Relaxed structures from a DFT study of these cases:
- an O vacancy with added H near the interface of amorphous SiO2 on amorphous InGaZnO4 (model 2)
- an O vacancy near the interface of amorphous SiO2 on amorphous InGaZnO4 (model 2)

They can include metastable forms and reference structures, such as a clean host or a free molecule. Learned potentials proposed many of the starting structures, and made any amorphous part.

A periodic cell (Ga20HIn20O149Si35Zn20, charge +1), relaxed in r2SCAN:
245
Lattice="11 0 0 0 11 0 0 0 26.7144" pbc="T T T"
In 10.991 9.066 0.043
O 6.982 1.523 0.14
In 8.444 5.853 0.113
O 3.521 9.1 0.122
Zn 9.027 1.192 0.209
Zn 10.739 3.539 0.599
O 7.231 4.03 0.568
O 6.735 6.97 0.739
O 6.787 9.541 0.897
Zn 5.891 0.235 0.95
O 9.737 10.571 0.976
Ga 2.538 10.56 1.073
Zn 2.68 7.608 1.225
O 9.719 7.814 1.26
Zn 2.353 2.572 1.73
O 3.962 6.274 1.68
O 4.226 0.084 1.769
O 9.548 2.434 1.774
O 1.437 9.212 1.79
O 1.023 4.102 2.015
O 1.614 0.871 2.146
O 9.096 5.35 2.107
In 8.479 9.248 2.243
Zn 10.71 6.586 2.344
Zn 10.554 0.746 2.433
In 7.902 3.463 2.577
In 5.736 6.67 2.571
O 1.487 6.865 2.932
O 3.51 3.345 2.999
In 2.833 5.273 3.166
O 6.605 2.025 3.349
Ga 4.559 10.286 3.43
O 7.47 7.663 3.455
O 8.932 10.828 3.527
Ga 1.609 8.624 3.609
O 6.761 5.093 3.654
O 3.514 8.784 3.687
In 0.056 3.617 3.784
Ga 8.496 6.009 3.836
O 6.354 10.205 3.755
Zn 4.826 2.418 4.012
Zn 1.909 0.835 4.232
O 0.152 1.646 4.25
Ga 7.36 0.682 4.399
O 9.145 4.079 4.4
O 4.455 6.28 4.401
O 10.066 6.769 4.419
O 3.853 0.649 4.456
O 0.901 10.026 4.612
Zn 10.077 0.095 5.141
O 1.532 4.655 5.082
Zn 6.871 8.699 5.107
Ga 5.738 5.175 5.338
Ga 3.702 7.741 5.407
O 1.771 7.792 5.542
O 8.613 1.334 5.648
O 4.577 3.659 5.615
O 5.005 9.029 5.945
Ga 2.761 3.6 6.094
In 0.235 6.342 6.104
O 8.307 9.546 6.105
O 6.148 0.992 6.222
O 6.67 6.77 6.183
O 2.37 1.782 6.265
In 9.011 3.246 6.393
O 7.041 4.26 6.418
In 4.277 0.108 6.476
Ga 1.076 9.46 6.454
O 10.958 10.935 6.934
O 3.937 6.677 6.974
O 9.575 5.305 7.1
Zn 6.109 2.721 7.241
O 2.669 9.926 7.24
Zn 7.809 0.393 7.268
Ga 7.774 5.815 7.344
Ga 0.894 1.441 7.383
O 10.873 2.965 7.367
Zn 5.509 7.757 7.466
O 10.865 8.292 7.478
Ga 9.056 8.853 7.588
O 2.739 4.083 7.871
O 7.993 2.294 8.118
O 1.067 6.108 8.243
Ga 2.971 5.904 8.291
O 8.332 7.396 8.487
O 4.414 0.659 8.576
Zn 0.119 4.413 8.593
O 8.317 10.14 8.763
Zn 3.304 2.509 8.899
O 5.368 3.082 9.003
O 5.409 8.791 9
O 1.656 1.389 9.072
O 7.18 5.265 9.064
In 3.532 9.772 9.128
Ga 0.639 7.763 9.262
O 2.562 7.832 9.556
O 4.24 5.817 9.663
Ga 8.566 2.723 9.785
Ga 5.652 4.66 9.906
Ga 8.648 6.136 9.915
O 0.357 9.476 10.048
Zn 9.782 10.607 9.967
O 9.923 1.528 10.104
O 9.469 4.399 10.109
In 7.011 8.925 10.268
In 5.279 1.373 10.405
Ga 0.655 2.004 10.47
O 1.079 3.834 10.565
O 10.461 6.887 10.551
O 3.687 2.665 10.921
Ga 3.714 7.109 10.969
O 3.429 10.652 11.028
O 7.352 2.142 11.108
O 7.863 7.089 11.305
O 6.078 10.638 11.316
Zn 10.832 5.041 11.469
O 8.682 9.746 11.475
Ga 2.715 3.972 11.671
O 5.973 4.761 11.723
O 5.293 7.892 11.688
In 1.515 10.082 11.666
O 0.745 0.994 11.986
O 2.889 5.764 11.979
In 9.571 7.992 12.312
O 2.727 8.376 12.281
In 7.678 0.414 12.415
In 4.474 9.657 12.577
Zn 6.848 3.37 12.691
In 6.484 6.435 12.916
Zn 1.633 6.985 12.868
O 0.097 5.95 13.17
O 0.199 9.014 13.211
O 1.989 3.465 13.252
O 6.247 1.73 13.518
O 8.125 4.427 13.706
In 1.128 1.634 13.903
O 8.391 7.421 13.931
O 2.112 10.66 13.888
O 8.704 0.13 14.102
O 10.35 2.979 14.102
O 5.269 10.443 14.244
Si 0.964 9.695 14.493
In 0.82 4.557 14.602
Si 5.466 0.957 14.729
Si 9.066 3.708 14.785
O 4.02 1.686 15.024
O 3.996 7.83 15.112
Si 5.487 7.138 15.247
O 0.022 10.795 15.263
Si 9.384 10.631 15.435
Si 8.186 7.865 15.47
O 1.46 8.492 15.456
O 1.645 2.802 15.663
O 2.165 6.014 15.716
O 6.609 8.242 15.66
O 8.17 2.833 15.783
O 9.955 4.766 15.841
O 9.188 9.072 15.8
H 2.864 5.344 15.93
Si 2.672 7.605 16.02
O 6.321 1.031 16.122
Si 3.198 2.579 16.081
O 3.948 4.035 16.192
O 5.343 6.123 16.512
O 8.44 6.7 16.562
O 8.904 0.481 16.708
Si 7.726 1.579 16.705
Si 9.396 5.583 17.194
Si 4.848 4.823 17.313
O 3.131 1.897 17.527
O 2.976 7.858 17.556
O 6.07 4.009 17.904
O 8.61 4.56 18.134
O 10.557 6.262 18.082
O 7.648 2.069 18.24
O 0.762 0.867 18.36
O 3.82 5.149 18.5
Si 2.044 1.842 18.716
Si 7.432 3.602 18.681
O 1.473 3.293 19.153
Si 2.746 8.095 19.154
O 9.926 9.854 19.235
Si 10.898 0.137 19.539
O 1.231 7.666 19.476
O 3.123 9.615 19.498
Si 10.97 6.672 19.62
O 2.931 1.228 19.92
Si 3.932 5.592 20.066
O 3.704 7.183 20.061
O 9.968 1.23 20.31
O 7.367 3.736 20.274
O 0.307 5.295 20.418
O 9.842 7.531 20.417
Si 2.628 10.764 20.531
Si 1.384 4.083 20.578
O 5.392 5.351 20.632
Si 9.368 9.078 20.595
O 1.031 10.618 20.591
O 2.82 4.77 20.891
O 7.776 9.115 20.952
Si 6.49 4.481 21.417
O 1.073 2.988 21.732
Si 9.443 0.692 21.761
O 9.895 10.085 21.81
O 7.823 0.621 21.86
O 3.246 10.699 21.987
Si 7.287 10.096 22.191
O 5.733 3.355 22.28
O 7.351 5.492 22.295
O 5.691 9.975 22.271
O 10.103 1.64 22.88
Si 4.46 10.694 23.03
Si 0.535 2.369 23.132
O 9.639 5.047 23.405
O 8.807 7.465 23.352
O 4.966 1.151 23.492
Si 8.279 5.935 23.541
Si 5.284 2.713 23.669
O 7.882 9.816 23.679
O 1.42 1.3 23.999
O 3.903 3.396 24.221
O 0.533 3.567 24.198
O 0.943 6.088 24.279
O 3.907 9.931 24.328
Si 8.882 8.731 24.366
Si 10.8 4.957 24.498
O 6.452 2.973 24.772
O 3.23 7.382 24.802
O 10.331 9.213 24.813
O 7.596 5.711 24.956
Si 2.056 6.432 25.399
O 5.591 8.363 25.442
Si 4.01 8.698 25.355
Si 1.202 1.321 25.626
Si 3.439 3.578 25.754
O 8.166 8.28 25.777
O 2.732 5.016 25.944
O 10.261 4.949 26.049
O 10.772 1.878 26.148
O 1.532 10.861 26.233
O 2.358 2.413 26.278
Si 6.362 2.996 26.395
Si 6.746 8.311 26.537
O 1.305 7.211 26.598
O 4.747 3.237 26.698

A periodic cell (Ga20HIn20O149Si35Zn20, charge +3), relaxed in HSE06:
245
Lattice="11 0 0 0 11 0 0 0 26.7144" pbc="T T T"
O 4.752 3.182 0.021
In 8.388 5.681 0.033
Zn 8.981 1.177 0.137
O 3.576 9.085 0.111
O 6.948 1.418 0.172
O 7.266 3.906 0.585
Zn 10.749 3.509 0.655
O 6.78 6.879 0.701
O 9.709 10.522 0.827
Zn 5.853 0.071 0.887
O 6.821 9.432 0.903
Ga 2.583 10.514 1.092
Zn 2.765 7.571 1.211
O 9.878 7.859 1.325
Zn 2.405 2.587 1.722
O 4.077 6.275 1.718
O 4.227 0.073 1.833
O 9.575 2.341 1.782
O 1.51 9.189 1.814
O 9.153 5.348 2.044
O 1.03 4.039 2.083
Zn 10.599 0.643 2.191
O 1.573 0.891 2.199
Zn 10.862 6.512 2.245
In 8.582 9.243 2.183
In 8.047 3.483 2.625
In 5.862 6.682 2.565
O 1.62 6.822 2.935
O 3.526 3.317 3.062
In 3.003 5.286 3.222
O 6.719 2.114 3.438
O 7.585 7.714 3.408
Ga 4.664 10.346 3.521
O 9.135 10.867 3.459
Ga 1.708 8.584 3.608
O 6.937 5.151 3.671
O 3.618 8.838 3.734
Ga 8.65 6.075 3.768
O 6.484 10.297 3.758
In 0.308 3.539 3.94
Zn 2.038 0.736 4.128
Zn 4.911 2.452 4.071
Ga 7.578 0.734 4.301
O 9.37 4.042 4.39
O 4.614 6.341 4.403
O 10.207 6.775 4.399
O 3.938 0.677 4.58
O 0.984 10.017 4.584
O 0.622 1.78 4.927
Zn 10.245 0.154 5.118
Zn 7.029 8.759 5.055
O 1.724 4.7 5.182
Ga 5.919 5.243 5.331
Ga 3.838 7.799 5.397
O 1.898 7.82 5.528
O 8.752 1.394 5.609
O 4.734 3.783 5.602
O 5.152 9.12 5.949
In 0.365 6.347 6.087
O 6.832 6.844 6.143
O 8.458 9.604 6.064
Ga 3.004 3.759 6.221
O 6.259 1.035 6.426
In 9.188 3.335 6.421
O 7.189 4.303 6.429
Ga 1.222 9.48 6.414
In 4.425 0.155 6.638
O 2.821 1.963 6.732
O 4.12 6.774 6.97
O 0.118 10.956 6.953
Ga 1.035 1.536 7.125
O 9.675 5.4 7.065
Zn 7.991 0.471 7.238
Zn 6.322 2.775 7.334
Ga 7.9 5.878 7.3
O 2.784 9.948 7.26
O 0.038 3.03 7.449
Zn 5.663 7.899 7.386
O 0.054 8.377 7.521
Ga 9.267 8.891 7.486
O 2.926 4.288 8.019
O 8.236 2.367 8.142
O 1.244 6.2 8.126
Ga 3.174 6.186 8.38
Zn 0.9 4.324 8.525
O 8.511 7.511 8.476
O 8.645 10.22 8.706
O 4.465 0.598 8.806
Zn 3.496 2.5 8.816
O 7.31 5.377 9.025
O 1.639 1.269 9.061
O 5.498 3.065 9.059
O 5.765 8.374 9.22
Ga 0.839 7.754 9.254
In 2.809 10.383 9.277
H 5.507 7.495 9.561
O 2.718 7.745 9.598
O 4.521 6.004 9.727
Ga 8.676 2.775 9.845
Ga 5.792 4.674 9.84
Ga 8.891 6.131 9.801
Zn 10.255 10.593 9.762
In 7.544 8.96 10.094
O 0.898 9.601 10.076
O 9.917 1.458 10.369
O 9.392 4.413 10.394
O 10.633 6.915 10.425
Ga 0.721 1.958 10.489
O 1.121 3.79 10.483
In 5.239 1.284 10.718
O 3.649 2.675 10.866
O 7.416 2.115 11.117
Ga 3.725 7.086 11.133
O 8.129 7.13 11.215
O 3.605 10.68 11.246
O 9.2 9.647 11.349
O 6.448 10.456 11.267
Zn 10.941 5.021 11.449
Ga 2.713 3.942 11.691
O 6.031 4.669 11.675
In 8.24 0.401 11.972
O 0.911 1.02 12.036
O 2.823 5.735 11.977
O 5.336 7.582 12.101
In 1.723 10.108 12.109
In 9.819 7.839 12.367
O 2.857 8.373 12.426
In 4.872 9.56 12.511
In 6.879 6.239 12.612
Zn 6.744 3.207 12.704
O 5.588 1.751 13.074
O 0.01 6.116 13.051
O 1.746 3.629 13.19
Zn 1.834 6.955 13.209
O 0.214 9.018 13.444
O 7.836 4.452 13.77
In 1.012 1.827 13.943
O 8.176 7.285 13.892
O 8.232 0.162 13.951
O 10.211 3.176 13.995
O 1.802 10.856 14.214
O 4.914 10.528 14.269
Si 5.045 1.109 14.469
In 0.695 4.761 14.634
O 3.608 1.847 14.837
Si 8.937 3.797 14.764
Si 0.634 9.899 14.769
O 1.809 6.489 15.223
O 10.514 10.983 15.236
Si 8.91 10.664 15.294
Si 7.974 7.784 15.41
O 6.361 8.218 15.507
O 3.646 8.296 15.538
O 8.893 9.064 15.574
O 8.197 2.788 15.741
O 1.447 3.071 15.684
O 5.947 1.482 15.784
O 9.761 4.915 15.78
Si 2.996 2.727 16.049
Si 4.994 7.67 16.003
O 1.093 8.934 15.975
O 3.901 4.069 16.21
Si 2.164 7.758 16.158
Si 7.35 1.671 16.545
O 8.204 0.309 16.573
O 8.199 6.737 16.607
O 4.98 6.34 16.777
Si 9.232 5.626 17.205
O 2.911 1.9 17.411
Si 4.615 4.853 17.413
O 2.529 7.534 17.689
O 6.032 4.317 17.832
O 7.272 2.135 18.083
O 8.549 4.505 18.098
O 10.392 6.307 18.087
O 0.624 0.795 18.361
Si 7.274 3.653 18.616
Si 1.92 1.764 18.674
O 3.652 4.946 18.665
O 1.368 3.192 19.188
Si 2.505 7.936 19.28
O 9.857 9.767 19.254
O 2.939 9.463 19.486
Si 10.798 0.071 19.571
Si 10.757 6.563 19.688
O 2.894 1.09 19.774
O 1.036 7.535 19.758
O 3.577 7.072 20.092
O 7.199 3.73 20.198
Si 3.753 5.479 20.208
O 9.849 1.145 20.338
O 0.052 5.126 20.378
O 9.605 7.428 20.422
Si 2.549 10.687 20.491
Si 1.194 3.978 20.599
Si 9.248 9.005 20.598
O 0.953 10.616 20.622
O 5.19 5.249 20.823
O 7.662 9.089 20.944
O 2.569 4.743 20.995
Si 6.41 4.408 21.441
O 0.934 2.861 21.735
Si 9.365 0.601 21.799
O 9.806 9.991 21.811
O 7.751 0.557 21.922
O 3.22 10.665 21.925
O 7.354 5.409 22.238
Si 7.221 10.03 22.224
O 5.786 3.224 22.32
O 5.632 9.899 22.301
O 10.046 1.507 22.94
Si 4.392 10.628 23.014
Si 0.463 2.264 23.162
O 8.773 7.396 23.317
O 9.643 5.008 23.408
O 4.894 1.069 23.528
Si 8.261 5.864 23.494
Si 5.286 2.612 23.7
O 7.847 9.724 23.695
O 1.39 1.232 24.031
O 3.93 3.348 24.244
O 0.49 3.484 24.202
O 0.964 6.001 24.313
Si 8.883 8.648 24.337
O 3.833 9.831 24.288
Si 10.797 4.891 24.502
O 6.445 2.846 24.815
O 3.269 7.297 24.838
O 10.342 9.114 24.765
O 7.549 5.62 24.891
Si 4.032 8.639 25.34
Si 2.083 6.359 25.417
O 5.62 8.341 25.434
Si 1.209 1.288 25.653
Si 3.464 3.526 25.768
O 8.211 8.178 25.769
O 2.753 4.953 25.983
O 10.253 4.884 26.053
O 10.793 1.846 26.194
O 2.38 2.365 26.302
O 1.541 10.839 26.293
Si 6.354 2.893 26.432
Si 6.788 8.227 26.512
O 1.354 7.159 26.619
In 0.028 9.004 26.691

A periodic cell (Ga20HIn20O149Si35Zn20, net moment 1 μB), relaxed in HSE06:
245
Lattice="11 0 0 0 11 0 0 0 26.7144" pbc="T T T"
In 8.338 5.675 0.047
O 6.948 1.393 0.124
In 0.003 9.043 0.092
O 3.54 9.072 0.13
Zn 9.011 1.147 0.208
O 7.226 3.883 0.522
Zn 10.706 3.51 0.623
O 6.722 6.859 0.736
Zn 5.878 0.088 0.937
O 6.826 9.431 0.915
O 9.75 10.559 0.99
Ga 2.549 10.543 1.109
Zn 2.688 7.583 1.232
O 9.793 7.872 1.373
O 9.493 2.396 1.747
Zn 2.331 2.589 1.739
O 3.986 6.276 1.718
O 4.235 0.031 1.804
O 1.476 9.187 1.814
O 0.973 4.083 2.036
O 9.049 5.332 2.058
O 1.636 0.871 2.157
Zn 10.726 6.537 2.345
In 8.517 9.245 2.283
Zn 10.557 0.763 2.433
In 7.901 3.433 2.599
In 5.75 6.666 2.6
O 1.511 6.844 2.942
O 3.51 3.364 2.981
In 2.87 5.286 3.213
O 6.601 2.036 3.398
O 7.477 7.651 3.457
Ga 4.56 10.286 3.487
O 8.925 10.84 3.539
Ga 1.64 8.598 3.641
O 6.763 5.083 3.651
O 3.536 8.781 3.741
In 0.087 3.639 3.847
Ga 8.501 5.989 3.809
O 6.354 10.21 3.785
Zn 4.803 2.424 4.03
O 0.158 1.659 4.229
Zn 1.91 0.833 4.264
Ga 7.359 0.686 4.434
O 9.153 4.062 4.386
O 4.453 6.285 4.425
O 10.086 6.694 4.413
O 3.857 0.646 4.514
O 0.921 10.019 4.614
Zn 10.082 0.124 5.146
O 1.546 4.667 5.096
Zn 6.88 8.694 5.125
Ga 5.739 5.166 5.338
Ga 3.717 7.738 5.466
O 1.787 7.792 5.549
O 4.561 3.684 5.597
O 8.621 1.371 5.655
O 5.03 9.028 5.995
Ga 2.77 3.645 6.147
In 0.242 6.351 6.132
O 6.638 6.748 6.142
O 8.315 9.586 6.091
O 6.163 0.984 6.262
O 2.344 1.839 6.282
In 9.02 3.274 6.415
O 7.04 4.244 6.416
In 4.309 0.081 6.527
Ga 1.099 9.499 6.46
O 10.995 10.99 6.914
O 3.955 6.694 7.033
O 9.541 5.331 7.104
Zn 7.857 0.419 7.285
Zn 6.151 2.713 7.289
Ga 7.737 5.818 7.322
O 2.696 9.902 7.269
Ga 0.876 1.512 7.405
O 10.863 3.039 7.417
O 10.874 8.34 7.436
Zn 5.544 7.75 7.517
Ga 9.061 8.856 7.556
O 2.804 4.133 7.907
O 8.033 2.304 8.141
O 1.048 6.104 8.182
O 8.216 7.433 8.349
Ga 2.954 5.975 8.364
O 4.401 0.627 8.604
Zn 0.014 4.495 8.71
O 8.382 10.144 8.763
Zn 3.313 2.513 8.877
O 5.399 3.079 9.031
O 1.629 1.452 9.086
O 7.158 5.311 9.061
O 5.413 8.731 9.098
Ga 0.645 7.829 9.225
In 3.538 9.714 9.179
O 2.554 7.76 9.531
Ga 8.557 2.727 9.83
O 4.164 5.788 9.797
Ga 8.693 6.216 9.817
Ga 5.637 4.679 9.911
O 0.495 9.589 10.022
Zn 9.838 10.59 10.011
O 9.904 1.521 10.182
O 9.426 4.418 10.162
O 10.311 7.096 10.244
In 7.084 9.031 10.231
In 5.245 1.353 10.434
Ga 0.64 1.967 10.518
O 0.949 3.802 10.758
O 3.668 2.662 10.857
O 7.32 2.185 11.128
Ga 3.636 7.062 11.136
O 3.476 10.568 11.068
O 7.864 7.2 11.171
O 6.103 10.64 11.281
O 8.731 9.771 11.509
Ga 2.624 3.897 11.62
O 5.939 4.8 11.739
In 1.543 10.108 11.737
Zn 10.526 4.676 11.918
O 5.203 7.787 11.999
O 0.862 1.083 12.1
O 2.838 5.671 12.146
In 9.643 7.987 12.261
O 2.632 8.256 12.257
In 7.628 0.424 12.421
Zn 6.819 3.406 12.716
In 6.713 6.461 12.74
In 4.338 9.611 12.763
O 10.701 6.312 12.857
Zn 1.448 6.956 13.163
O 0.257 9.088 13.288
O 2.361 3.438 13.37
O 6.183 1.794 13.495
O 10.214 3.43 13.585
O 7.964 4.763 13.638
O 2.425 10.456 13.787
O 8.937 0.61 13.896
In 0.856 2.093 13.903
O 8.085 7.664 13.879
In 3.512 4.955 14.188
O 5.552 10.439 14.176
H 5.592 6.723 14.459
Si 1.12 9.833 14.472
Si 9.099 4.071 14.602
Si 5.586 0.945 14.752
O 0.176 0.062 15.014
O 2.243 6.482 15.03
O 4.141 1.521 15.209
Si 9.541 10.938 15.191
Si 8.182 8.122 15.43
O 8.245 2.985 15.453
O 9.114 9.419 15.454
O 4.046 8.283 15.609
O 1.629 2.417 15.728
O 1.436 8.868 15.722
O 9.854 4.931 15.772
Si 5.387 7.417 15.775
O 6.571 1.075 16.047
Si 2.544 7.738 16.01
O 6.665 8.331 16.021
Si 3.144 2.357 16.151
O 3.834 3.909 16.221
O 9.173 0.761 16.518
Si 7.942 1.801 16.502
O 8.805 7.113 16.497
O 5.142 6.158 16.752
Si 9.407 5.758 17.093
Si 4.661 4.734 17.377
O 2.609 7.496 17.594
O 3.167 1.838 17.667
O 5.935 3.917 17.844
O 7.906 2.348 18.019
O 8.297 4.975 17.961
O 10.569 6.156 18.143
O 0.755 0.758 18.427
Si 7.392 3.777 18.531
O 3.687 4.921 18.621
Si 2.033 1.731 18.797
Si 2.597 7.918 19.157
O 1.45 3.167 19.252
O 9.876 9.756 19.266
O 2.997 9.459 19.402
Si 10.87 0.022 19.577
Si 10.881 6.536 19.693
O 1.147 7.527 19.718
O 2.893 1.061 19.998
O 3.66 7.076 20.017
O 7.335 3.808 20.136
Si 3.832 5.486 20.136
O 9.951 1.113 20.361
O 9.726 7.411 20.437
O 0.174 5.141 20.478
Si 2.575 10.569 20.515
Si 1.305 3.985 20.642
Si 9.317 8.97 20.614
O 0.98 10.463 20.629
O 5.288 5.277 20.722
O 2.699 4.739 20.998
O 7.73 9.029 20.982
Si 6.493 4.442 21.365
Si 9.426 0.575 21.803
O 1.021 2.881 21.786
O 9.848 9.964 21.842
O 7.808 0.521 21.914
O 3.229 10.399 21.951
O 7.383 5.453 22.216
Si 7.284 9.996 22.238
O 5.84 3.269 22.253
O 5.694 9.872 22.322
O 10.075 1.517 22.935
Si 4.425 10.588 22.997
Si 0.49 2.276 23.178
O 4.846 1.105 23.327
O 9.637 4.982 23.399
O 8.825 7.384 23.371
Si 8.272 5.859 23.498
Si 5.282 2.623 23.6
O 7.877 9.71 23.728
O 1.403 1.231 24.032
O 3.935 3.354 24.179
O 0.489 3.49 24.226
O 0.946 6.011 24.296
Si 8.892 8.632 24.4
O 3.935 9.909 24.363
Si 10.787 4.898 24.503
O 6.433 2.78 24.74
O 3.228 7.359 24.799
O 7.535 5.595 24.878
O 10.322 9.133 24.868
Si 2.07 6.389 25.396
Si 4.022 8.659 25.37
O 5.599 8.305 25.471
Si 1.209 1.286 25.657
Si 3.458 3.53 25.71
O 8.18 8.127 25.797
O 2.781 4.979 25.908
O 10.218 4.906 26.041
O 10.785 1.84 26.182
O 2.365 2.393 26.257
O 1.547 10.835 26.268
Si 6.344 2.853 26.36
O 1.326 7.159 26.6
Si 6.762 8.208 26.555
O 4.75 3.162 26.657

A periodic cell (Ga20HIn20O149Si35Zn20, charge -1), relaxed in HSE06:
245
Lattice="11 0 0 0 11 0 0 0 26.7144" pbc="T T T"
In 8.329 5.661 0.041
O 6.932 1.38 0.111
In 10.995 9.034 0.087
O 3.524 9.087 0.105
Zn 9.002 1.128 0.196
O 7.208 3.874 0.514
Zn 10.688 3.495 0.622
O 6.718 6.86 0.718
O 6.824 9.429 0.914
Zn 5.877 0.088 0.97
O 9.744 10.546 0.986
Ga 2.532 10.55 1.105
Zn 2.689 7.595 1.233
O 9.783 7.856 1.361
O 9.467 2.376 1.725
Zn 2.306 2.584 1.749
O 3.984 6.282 1.709
O 4.222 0.019 1.81
O 1.465 9.186 1.805
O 0.948 4.073 2.035
O 9.036 5.313 2.042
O 1.623 0.865 2.159
Zn 10.719 6.517 2.334
In 8.51 9.227 2.285
Zn 10.536 0.754 2.442
In 7.886 3.41 2.596
In 5.75 6.656 2.593
O 3.519 3.372 2.944
O 1.507 6.841 2.922
In 2.869 5.287 3.212
O 6.583 2.01 3.389
O 7.474 7.631 3.453
Ga 4.54 10.272 3.496
O 8.903 10.822 3.537
O 6.753 5.067 3.639
Ga 1.613 8.591 3.64
O 3.507 8.772 3.737
Ga 8.495 5.963 3.801
O 6.338 10.187 3.775
In 0.084 3.635 3.863
Zn 4.781 2.41 4.018
O 0.127 1.649 4.214
Zn 1.883 0.826 4.306
O 9.135 4.04 4.367
O 4.452 6.283 4.413
O 10.088 6.662 4.388
O 3.843 0.633 4.524
Ga 7.328 0.666 4.454
O 0.89 10.007 4.615
O 1.548 4.665 5.075
Zn 6.88 8.672 5.133
Zn 10.054 0.086 5.152
Ga 5.731 5.154 5.337
Ga 3.695 7.73 5.458
O 1.757 7.782 5.537
O 4.542 3.677 5.571
O 8.61 1.346 5.655
O 5.021 9.008 5.974
Ga 2.756 3.638 6.141
In 0.216 6.364 6.141
O 8.326 9.532 6.093
O 6.171 0.947 6.241
O 2.297 1.84 6.249
O 6.626 6.727 6.154
In 9.002 3.253 6.404
O 7.033 4.223 6.399
In 4.32 0.041 6.534
Ga 1.063 9.483 6.476
O 10.985 10.987 6.909
O 3.921 6.684 7.009
O 9.531 5.318 7.066
O 2.679 9.879 7.249
Zn 7.875 0.393 7.317
Zn 6.164 2.676 7.265
Ga 7.738 5.807 7.338
Ga 0.855 1.51 7.412
O 10.845 3.036 7.398
Zn 5.516 7.728 7.517
O 10.837 8.319 7.451
Ga 9.003 8.829 7.619
O 2.792 4.126 7.893
O 8.046 2.283 8.138
O 1.016 6.08 8.184
Ga 2.929 5.966 8.356
O 8.185 7.387 8.407
O 4.385 0.602 8.588
Zn 10.925 4.507 8.683
O 8.345 10.134 8.776
Zn 3.299 2.512 8.883
O 5.37 3.037 8.967
O 7.188 5.231 9.041
O 1.618 1.463 9.081
O 5.38 8.751 9.06
In 3.489 9.712 9.177
Ga 0.586 7.792 9.264
O 2.515 7.736 9.513
O 4.212 5.811 9.723
Ga 8.592 2.653 9.837
Ga 5.633 4.63 9.852
Ga 8.643 6.149 9.906
O 0.441 9.551 10.039
Zn 9.745 10.504 10.07
O 9.935 1.448 10.208
O 9.456 4.349 10.167
O 10.268 7.03 10.287
In 5.255 1.339 10.417
In 6.882 8.822 10.452
Ga 0.662 1.945 10.556
O 3.677 2.642 10.841
O 0.991 3.755 10.88
O 3.388 10.57 11.044
O 7.339 2.062 11.093
Ga 3.637 7.078 11.071
O 7.819 7.013 11.336
O 6.005 10.607 11.33
O 8.615 9.636 11.545
O 5.999 4.651 11.628
Ga 2.692 3.883 11.69
O 5.257 7.851 11.823
In 1.485 10.059 11.765
Zn 10.572 4.659 11.97
O 0.925 1.085 12.142
O 2.887 5.686 12.082
O 2.662 8.249 12.255
In 7.581 0.333 12.447
In 9.562 7.876 12.399
Zn 6.916 3.342 12.671
In 4.309 9.63 12.721
In 6.513 6.282 12.918
O 10.784 6.293 12.919
Zn 1.57 6.87 13.226
O 0.195 9.103 13.278
O 6.19 1.763 13.469
O 2.647 3.509 13.472
O 10.357 3.385 13.636
O 8.097 4.633 13.602
O 2.382 10.418 13.822
In 1.068 2.146 13.902
O 8.828 0.456 13.974
In 4.035 5.094 14.034
O 7.971 7.574 14.01
O 5.475 10.434 14.192
H 5.301 7.608 14.409
Si 1.06 9.809 14.492
Si 9.208 4.007 14.624
Si 5.561 0.953 14.733
O 2.602 6.645 14.977
O 0.143 0.046 15.056
O 4.141 1.582 15.187
Si 9.523 10.839 15.25
O 8.39 2.92 15.515
Si 8.137 8.083 15.544
O 9.209 9.28 15.515
O 1.327 8.805 15.724
O 1.669 2.491 15.772
O 9.915 4.953 15.769
Si 5.299 7.817 15.859
O 6.546 1.091 16.02
Si 3.211 2.5 16.124
O 3.95 4.018 16.149
Si 2.55 7.82 16.094
O 3.962 8.663 16.132
O 6.698 8.522 16.195
Si 7.935 1.743 16.515
O 9.1 0.632 16.589
O 5.127 6.35 16.587
O 8.636 6.991 16.606
Si 9.475 5.73 17.122
Si 4.766 4.915 17.258
O 2.392 7.405 17.646
O 3.245 1.982 17.652
O 6.122 4.196 17.677
O 7.79 2.287 18.028
O 8.594 4.806 18.102
O 10.643 6.272 18.112
O 0.805 0.797 18.381
Si 7.439 3.776 18.508
O 3.84 4.988 18.559
Si 2.085 1.784 18.74
O 1.454 3.192 19.221
Si 2.546 7.928 19.165
O 9.931 9.786 19.23
O 2.946 9.481 19.35
Si 10.902 0.076 19.527
Si 10.887 6.573 19.691
O 2.945 1.088 19.932
O 1.151 7.555 19.867
O 3.686 7.13 19.97
O 7.241 3.785 20.105
Si 3.874 5.542 20.078
O 9.947 1.15 20.3
O 0.154 5.152 20.448
O 9.701 7.439 20.404
Si 2.59 10.611 20.463
Si 1.315 4.023 20.598
Si 9.336 9.009 20.567
O 0.995 10.567 20.622
O 5.283 5.35 20.776
O 2.709 4.793 20.9
O 7.747 9.085 20.934
Si 6.468 4.448 21.355
Si 9.446 0.612 21.752
O 1.072 2.931 21.771
O 9.864 10.001 21.799
O 7.83 0.56 21.898
O 3.262 10.42 21.89
O 5.804 3.283 22.249
O 7.411 5.416 22.202
Si 7.31 10.03 22.209
O 5.722 9.898 22.307
O 10.105 1.555 22.876
Si 4.432 10.592 22.964
Si 0.521 2.301 23.146
O 4.836 1.106 23.328
O 9.652 4.986 23.396
O 8.812 7.383 23.353
Si 8.28 5.851 23.485
Si 5.263 2.627 23.595
O 7.906 9.727 23.694
O 1.407 1.239 24.012
O 3.916 3.353 24.179
O 0.507 3.495 24.217
O 0.95 6.015 24.298
O 3.922 9.888 24.312
Si 8.892 8.633 24.38
Si 10.796 4.897 24.503
O 6.418 2.782 24.732
O 3.234 7.351 24.796
O 7.541 5.591 24.866
O 10.328 9.113 24.856
Si 2.073 6.388 25.398
Si 4.015 8.666 25.352
O 5.594 8.323 25.463
Si 1.195 1.288 25.637
Si 3.443 3.524 25.711
O 8.169 8.144 25.775
O 2.777 4.977 25.915
O 10.219 4.898 26.036
O 10.765 1.835 26.154
O 2.344 2.394 26.251
O 1.536 10.841 26.256
Si 6.33 2.841 26.353
Si 6.759 8.214 26.545
O 1.328 7.16 26.598
O 4.736 3.145 26.652
